Relaxed structures: Nb(110) on N-ended Ti3AlN(001) (antiperovskite structure)

The metal film is strained to fit the substrate, and the learned potential PET-MAD placed it. DFT then relaxed the substrate's upper half and the film's two nearest planes, with the rest of the film rigid.

The substrate's slab alone (8 Al, 8 N and 24 Ti atoms), relaxed in r2SCAN+rVV10:
40
Lattice="8.2094 0 0 0 8.2094 0 0 0 26.7611" pbc="T T F"
Al 0 0.001 5.521
Al 4.105 0.001 5.521
Ti 2.052 2.053 5.5
Ti 6.157 2.053 5.5
Al 0 4.105 5.521
Al 4.105 4.105 5.521
Ti 2.052 6.157 5.5
Ti 6.157 6.157 5.5
Ti 2.052 0 7.528
Ti 6.157 0 7.528
Ti 0 2.052 7.528
N 2.052 2.052 7.528
Ti 4.105 2.052 7.528
N 6.157 2.052 7.528
Ti 2.052 4.105 7.528
Ti 6.157 4.105 7.528
Ti 0 6.157 7.528
N 2.052 6.157 7.528
Ti 4.105 6.157 7.528
N 6.157 6.157 7.528
Al 0 0 9.595
Al 4.104 0 9.595
Ti 2.052 2.052 9.571
Ti 6.157 2.052 9.571
Al 0 4.105 9.595
Al 4.104 4.105 9.595
Ti 2.052 6.157 9.571
Ti 6.157 6.157 9.571
Ti 2.052 0 11.459
Ti 6.157 0 11.459
Ti 0 2.052 11.46
Ti 4.104 2.052 11.46
Ti 2.052 4.104 11.459
Ti 6.157 4.104 11.459
Ti 0 6.157 11.46
Ti 4.104 6.157 11.46
N 2.052 2.052 11.779
N 6.157 2.052 11.779
N 2.052 6.157 11.779
N 6.157 6.157 11.779

The strained film alone (36 Nb atoms), relaxed in r2SCAN+rVV10:
36
Lattice="8.2094 0 0 0 8.2094 0 0 0 26.7611" pbc="T T F"
Nb 1.603 0.106 13.952
Nb 4.339 1.019 13.952
Nb 7.076 1.931 13.952
Nb 1.603 2.843 13.952
Nb 4.339 3.755 13.952
Nb 7.076 4.667 13.952
Nb 1.603 5.579 13.952
Nb 4.339 6.492 13.952
Nb 7.076 7.404 13.952
Nb 5.706 0.107 16.244
Nb 0.233 1.019 16.244
Nb 2.97 1.931 16.244
Nb 5.706 2.844 16.244
Nb 0.233 3.756 16.244
Nb 2.97 4.668 16.244
Nb 5.706 5.58 16.244
Nb 0.233 6.492 16.244
Nb 2.97 7.405 16.244
Nb 1.601 0.108 18.62
Nb 4.337 1.02 18.62
Nb 7.074 1.932 18.62
Nb 1.601 2.845 18.62
Nb 4.337 3.757 18.62
Nb 7.074 4.669 18.62
Nb 1.601 5.581 18.62
Nb 4.337 6.493 18.62
Nb 7.074 7.405 18.62
Nb 5.705 0.108 20.95
Nb 0.233 1.02 20.95
Nb 2.969 1.932 20.95
Nb 5.705 2.845 20.95
Nb 0.233 3.757 20.95
Nb 2.969 4.669 20.95
Nb 5.705 5.581 20.95
Nb 0.233 6.493 20.95
Nb 2.969 7.405 20.95
